Relaxed structures from a DFT study of Se on O's site in HfO2 (P21/c)

They can include metastable forms and reference structures, such as a clean host or a free molecule. Learned potentials proposed many of the starting structures, and made any amorphous part.

A periodic cell (Hf48O95Se, charge +2), relaxed in r2SCAN:
144
Lattice="-4.2421 10.3633 -5.2226 4.2421 10.3633 5.2226 11.0983 -5.1817 -5.2226" pbc="T T T"
Hf 7.731 7.53 -8.928
O 6.156 6.435 -7.938
O 6.655 3.93 -7.717
O 6.674 9.094 -7.722
O 8.504 6.866 -7.063
O 8.49 1.725 -7.024
O 3.363 6.927 -7.01
Hf 5.097 2.809 -6.745
Hf -0.024 8 -6.743
Hf 5.101 7.977 -6.736
Hf 7.319 0.234 -6.302
Hf 2.205 5.404 -6.293
Hf 7.307 5.403 -6.306
Hf 7.382 10.513 -6.298
Hf 2.204 10.574 -6.288
O -1.2 9.495 -6.05
O 3.946 9.526 -6.051
O 9.03 -0.857 -6.019
O 3.931 4.333 -6.04
O 9.016 4.285 -5.978
O 9.064 9.466 -6.018
O 10.872 6.515 -5.362
O 10.836 -3.855 -5.325
O 5.728 1.329 -5.314
O 10.845 1.349 -5.331
O 0.625 6.537 -5.34
O 5.734 6.497 -5.313
O 5.795 11.614 -5.31
O 0.629 11.717 -5.334
O 10.849 11.694 -5.326
O 6.238 3.831 -5.075
O 1.118 9.046 -5.118
O 6.245 9 -5.106
O 8.111 6.156 -4.491
O 8.054 0.899 -4.368
O 2.911 6.033 -4.39
O -2.178 11.228 -4.434
O 2.928 11.202 -4.387
O 8.074 11.213 -4.395
Hf 9.78 -0.236 -4.151
Hf 9.868 5.067 -4.204
Hf 4.622 4.95 -4.143
Hf 4.658 10.138 -4.128
Hf 9.806 10.15 -4.113
Hf -0.46 10.155 -4.141
Hf 9.756 15.326 -4.135
Hf 6.782 2.326 -3.688
Hf 12.019 2.396 -3.726
Hf 1.742 7.567 -3.701
Hf 6.878 7.58 -3.691
Hf 12.048 7.592 -3.706
Hf 1.772 12.749 -3.714
Hf 6.888 12.72 -3.683
Hf 11.989 12.743 -3.696
O 3.459 3.415 -3.454
O 3.519 13.818 -3.528
O 8.609 -1.738 -3.429
O 8.575 3.428 -3.351
O 3.475 8.632 -3.441
O 8.602 8.643 -3.4
O -1.641 8.659 -3.413
O -1.647 13.804 -3.422
O 8.582 13.819 -3.422
O 10.518 6.522 -2.758
O 5.302 1.234 -2.705
O 10.437 1.229 -2.725
O 0.179 6.443 -2.728
O 5.242 6.457 -2.715
O 0.198 11.622 -2.738
O 5.302 11.629 -2.729
O 10.413 11.638 -2.708
O 5.306 16.803 -2.715
O 5.793 -1.26 -2.496
O 0.701 3.932 -2.502
O 5.672 3.909 -2.486
O 10.968 3.89 -2.539
O 0.681 9.117 -2.515
O 5.783 9.124 -2.507
O 10.927 9.148 -2.492
O 0.676 14.278 -2.503
O 5.802 14.31 -2.499
Se 8.319 4.861 -2.092
O 2.456 1.725 -1.799
O 12.72 1.717 -1.798
O 12.758 6.911 -1.781
O 2.467 6.95 -1.78
O 2.502 12.131 -1.821
O 7.6 12.114 -1.786
O 2.521 17.243 -1.845
O 7.611 1.817 -1.708
O 7.525 7.024 -1.676
Hf 9.503 2.582 -1.522
Hf -0.871 2.814 -1.514
Hf 4.151 2.778 -1.517
Hf -0.888 7.996 -1.527
Hf 9.344 8.034 -1.515
Hf 4.177 8.053 -1.534
Hf -0.879 13.149 -1.542
Hf 4.234 13.176 -1.539
Hf 1.304 0.2 -1.089
Hf 1.318 5.408 -1.098
Hf 11.562 5.408 -1.124
Hf 6.081 5.45 -1.075
Hf 1.345 10.598 -1.124
Hf 6.435 10.584 -1.082
Hf 1.327 15.756 -1.089
O 13.252 4.301 -0.815
O 3.068 4.358 -0.827
O 3.065 9.559 -0.836
O 8.191 9.555 -0.826
O 3.06 14.688 -0.838
O 9.934 6.486 -0.135
O 4.739 6.597 -0.061
O 4.86 11.716 -0.121
O 0.25 3.842 0.105
O 10.317 3.802 0.088
O 5.331 3.878 0.116
O 0.279 9.047 0.081
O 5.368 9.044 0.106
O 10.477 9.016 0.113
O 0.267 14.207 0.111
O 5.358 14.219 0.1
O 0.228 19.39 0.11
O 7.149 5.939 0.708
O 2.029 6.01 0.831
O 12.242 6.015 0.807
O 2.071 11.236 0.799
O 7.155 11.2 0.835
O 2.073 16.426 0.794
Hf 3.731 4.957 1.138
Hf 8.879 10.132 1.088
Hf 3.797 10.157 1.09
Hf 3.797 15.346 1.076
Hf 8.94 5.031 1.168
Hf 6.006 7.548 1.52
Hf 11.136 7.572 1.528
Hf 5.976 12.738 1.51
O 2.642 8.618 1.773
O 7.744 8.583 1.76
O 2.643 13.846 1.818
O 4.429 6.423 2.516
O 4.41 11.608 2.504
O 4.939 9.082 2.716
Hf 3.35 7.976 3.703

A periodic cell (Hf48O95Se), relaxed in r2SCAN:
144
Lattice="-4.2421 10.3633 -5.2226 4.2421 10.3633 5.2226 11.0983 -5.1817 -5.2226" pbc="T T T"
Hf 7.741 7.616 -8.958
O 6.166 6.382 -7.966
O 6.621 9.195 -7.785
O 6.608 3.844 -7.712
O 8.469 1.737 -6.996
O 3.374 6.91 -7.009
Hf 5.131 7.962 -6.753
Hf -0.002 8.011 -6.74
Se 8.219 7.318 -6.371
Hf 7.301 0.198 -6.314
Hf 2.2 5.398 -6.313
Hf 2.202 10.557 -6.299
Hf 7.364 10.594 -6.331
Hf 7.121 5.133 -6.209
O 3.919 9.479 -6.054
O 9.273 9.779 -6.145
O 9.045 -0.849 -6.047
O 3.914 4.307 -6.037
O 8.977 4.319 -6.016
O -1.19 9.522 -6.012
O 10.848 -3.822 -5.332
O 5.72 1.295 -5.338
O 10.843 1.345 -5.331
O 5.626 6.444 -5.3
O 0.628 6.532 -5.335
O 10.922 6.551 -5.315
O 0.625 11.696 -5.321
O 5.752 11.691 -5.344
O 10.903 11.762 -5.305
O 6.135 3.741 -5.061
O 1.114 9.037 -5.101
O 6.2 9.039 -5.117
O 8.001 0.806 -4.379
O 2.885 6.008 -4.371
O 2.934 11.201 -4.402
O 8.031 11.188 -4.391
O -2.195 11.242 -4.336
Hf 9.782 10.169 -4.155
Hf 9.76 -0.196 -4.135
Hf 4.612 4.965 -4.085
Hf 9.714 4.958 -4.103
O 7.844 5.739 -4.112
Hf 4.668 10.122 -4.143
Hf -0.458 10.172 -4.117
Hf 9.747 15.321 -4.135
Hf 6.869 2.331 -3.657
Hf 11.981 2.402 -3.703
Hf 6.899 7.515 -3.741
Hf 1.753 7.566 -3.692
Hf 12.006 7.55 -3.681
Hf 1.806 12.742 -3.735
Hf 6.842 12.728 -3.721
Hf 11.991 12.744 -3.684
O 8.65 3.327 -3.454
O 8.632 8.599 -3.487
O 3.532 13.788 -3.463
O 8.617 -1.766 -3.444
O 3.471 3.424 -3.405
O 3.485 8.619 -3.43
O -1.637 8.656 -3.403
O -1.554 13.787 -3.422
O 8.578 13.78 -3.447
O 5.29 1.237 -2.706
O 10.429 1.281 -2.722
O 5.278 6.435 -2.702
O 10.399 6.442 -2.727
O 0.181 6.456 -2.713
O 5.279 11.605 -2.728
O 10.405 11.6 -2.721
O 0.208 11.668 -2.708
O 5.3 16.801 -2.722
O 0.821 14.389 -2.551
O 5.803 -1.261 -2.502
O 0.691 3.942 -2.497
O 5.786 3.915 -2.485
O 10.895 3.952 -2.512
O 0.673 9.137 -2.495
O 5.801 9.092 -2.516
O 10.92 9.102 -2.511
O 5.805 14.29 -2.506
O 2.482 1.738 -1.762
O 7.597 1.735 -1.756
O 12.684 1.826 -1.768
O 2.485 6.938 -1.776
O 12.718 6.928 -1.786
O 7.573 6.986 -1.76
O 2.482 12.138 -1.78
O 7.559 12.077 -1.806
O 2.513 17.322 -1.796
Hf -0.886 2.817 -1.527
Hf 4.22 2.805 -1.504
Hf 9.346 2.792 -1.525
Hf -0.899 8.001 -1.514
Hf 4.234 7.981 -1.529
Hf 9.329 7.992 -1.535
Hf 9.257 13.095 -1.526
Hf 4.233 13.176 -1.523
Hf -0.587 13.29 -1.508
Hf 1.315 0.223 -1.064
Hf 1.325 5.415 -1.084
Hf 6.452 5.406 -1.108
Hf 11.543 5.404 -1.094
Hf 1.349 10.58 -1.068
Hf 6.413 10.552 -1.093
Hf 1.378 15.838 -1.075
O 8.186 4.35 -0.856
O 3.056 4.345 -0.815
O 13.292 4.361 -0.838
O 3.073 9.52 -0.823
O 8.172 9.528 -0.84
O 3.09 14.727 -0.832
O 4.868 6.519 -0.104
O 9.972 6.52 -0.119
O 4.862 11.696 -0.113
O 5.367 3.845 0.097
O 10.475 3.844 0.098
O 0.259 3.863 0.1
O 0.224 9.042 0.101
O 5.37 9.023 0.109
O 10.469 9.012 0.103
O 0.353 14.249 0.12
O 5.368 14.199 0.113
O 0.248 19.425 0.134
O 2.048 6.039 0.842
O 7.169 6.028 0.824
O 12.263 6.019 0.819
O 2.085 11.212 0.84
O 7.165 11.214 0.817
O 2.1 16.434 0.83
Hf 3.795 4.989 1.082
Hf 8.909 4.978 1.076
Hf 3.801 10.149 1.096
Hf 8.897 10.144 1.078
Hf 3.81 15.334 1.09
Hf 6.009 7.561 1.517
Hf 11.123 7.556 1.526
Hf 5.998 12.728 1.531
O 2.63 8.63 1.782
O 7.735 8.634 1.792
O 2.638 13.812 1.786
O 4.429 6.476 2.511
O 4.43 11.624 2.508
O 4.936 9.127 2.732
Hf 3.356 8.008 3.702

A periodic cell (Hf48O95Se, charge -1, net moment 1 μB), relaxed in r2SCAN:
144
Lattice="-4.2421 10.3633 -5.2226 4.2421 10.3633 5.2226 11.0983 -5.1817 -5.2226" pbc="T T T"
Hf 7.757 7.62 -8.944
O 6.174 6.387 -7.963
O 6.626 9.195 -7.775
O 6.611 3.851 -7.717
O 8.471 1.732 -6.999
O 3.375 6.912 -7.007
Hf 5.137 7.965 -6.752
Hf -0.022 8.003 -6.738
Se 8.262 7.31 -6.368
Hf 7.301 0.198 -6.313
Hf 2.197 5.401 -6.311
Hf 2.204 10.558 -6.296
Hf 7.358 10.6 -6.31
Hf 7.127 5.146 -6.219
O 3.92 9.479 -6.061
O 9.219 9.791 -6.103
O 9.046 -0.85 -6.041
O 3.918 4.313 -6.04
O 8.975 4.31 -6.014
O -1.193 9.524 -6.013
O 10.851 -3.82 -5.327
O 5.723 1.297 -5.336
O 10.843 1.342 -5.331
O 5.629 6.445 -5.305
O 0.626 6.532 -5.335
O 10.938 6.553 -5.304
O 0.62 11.697 -5.329
O 5.738 11.701 -5.338
O 10.879 11.765 -5.3
O 6.141 3.743 -5.071
O 1.113 9.036 -5.098
O 6.189 9.037 -5.11
O 8.005 0.806 -4.379
O 2.888 6.01 -4.372
O 2.939 11.193 -4.413
O 8.013 11.198 -4.365
O -2.184 11.254 -4.339
Hf 9.765 -0.198 -4.13
Hf 4.617 4.966 -4.093
Hf 9.722 4.97 -4.11
O 7.845 5.74 -4.112
Hf 4.662 10.128 -4.142
Hf -0.448 10.174 -4.108
Hf 9.77 10.168 -4.149
Hf 9.751 15.323 -4.135
Hf 6.876 2.335 -3.663
Hf 11.984 2.4 -3.702
Hf 6.901 7.519 -3.744
Hf 1.75 7.564 -3.69
Hf 11.996 7.551 -3.687
Hf 1.784 12.742 -3.729
Hf 6.833 12.735 -3.712
Hf 11.994 12.737 -3.692
O 8.653 3.33 -3.459
O 8.626 8.6 -3.473
O 3.565 13.758 -3.482
O 8.618 -1.765 -3.442
O 3.473 3.426 -3.413
O 3.484 8.617 -3.431
O -1.637 8.661 -3.4
O -1.545 13.825 -3.413
O 8.579 13.785 -3.444
O 5.294 1.24 -2.71
O 10.424 1.284 -2.725
O 5.278 6.434 -2.708
O 10.39 6.447 -2.718
O 0.181 6.451 -2.714
O 0.211 11.64 -2.707
O 5.286 11.598 -2.721
O 10.404 11.604 -2.714
O 5.298 16.799 -2.72
O 0.947 14.386 -2.636
O 5.797 -1.263 -2.496
O 0.692 3.94 -2.495
O 5.791 3.916 -2.505
O 10.896 3.96 -2.514
O 0.678 9.122 -2.489
O 5.8 9.091 -2.51
O 10.91 9.101 -2.493
O 5.814 14.295 -2.501
O 2.484 1.74 -1.765
O 7.598 1.74 -1.761
O 12.676 1.838 -1.766
O 2.489 6.933 -1.78
O 12.718 6.928 -1.783
O 7.57 6.99 -1.759
O 2.491 12.128 -1.786
O 7.558 12.089 -1.792
O 2.497 17.319 -1.8
Hf -0.887 2.817 -1.526
Hf 4.224 2.807 -1.513
Hf 9.349 2.796 -1.528
Hf -0.898 8.001 -1.513
Hf 4.234 7.987 -1.53
Hf 9.326 7.993 -1.526
Hf 9.263 13.1 -1.528
Hf 4.228 13.179 -1.528
Hf -0.568 13.37 -1.537
Hf 1.317 0.226 -1.063
Hf 1.326 5.414 -1.084
Hf 6.454 5.403 -1.119
Hf 11.543 5.408 -1.092
Hf 1.338 10.594 -1.07
Hf 6.413 10.555 -1.09
Hf 1.332 15.802 -1.086
O 8.193 4.357 -0.866
O 3.054 4.343 -0.82
O 13.293 4.366 -0.834
O 3.071 9.517 -0.821
O 8.174 9.534 -0.834
O 3.083 14.708 -0.826
O 4.877 6.522 -0.114
O 9.975 6.523 -0.113
O 4.866 11.7 -0.111
O 5.372 3.843 0.056
O 10.479 3.849 0.097
O 0.264 3.865 0.106
O 0.223 9.04 0.103
O 5.371 9.024 0.111
O 10.468 9.015 0.114
O 5.373 14.204 0.114
O 0.251 19.427 0.134
O 0.374 14.264 0.16
O 2.057 6.049 0.832
O 7.172 6.023 0.816
O 12.265 6.023 0.824
O 2.101 11.225 0.836
O 7.165 11.214 0.825
O 2.098 16.441 0.825
Hf 3.819 4.998 1.071
Hf 8.905 4.97 1.077
Hf 8.898 10.146 1.085
Hf 3.8 10.151 1.094
Hf 3.795 15.331 1.081
Hf 6.011 7.553 1.521
Hf 11.12 7.557 1.533
Hf 5.994 12.732 1.531
O 2.624 8.64 1.785
O 7.735 8.632 1.789
O 2.637 13.813 1.796
O 4.412 6.493 2.495
O 4.43 11.627 2.511
O 4.935 9.132 2.734
Hf 3.355 8.007 3.703
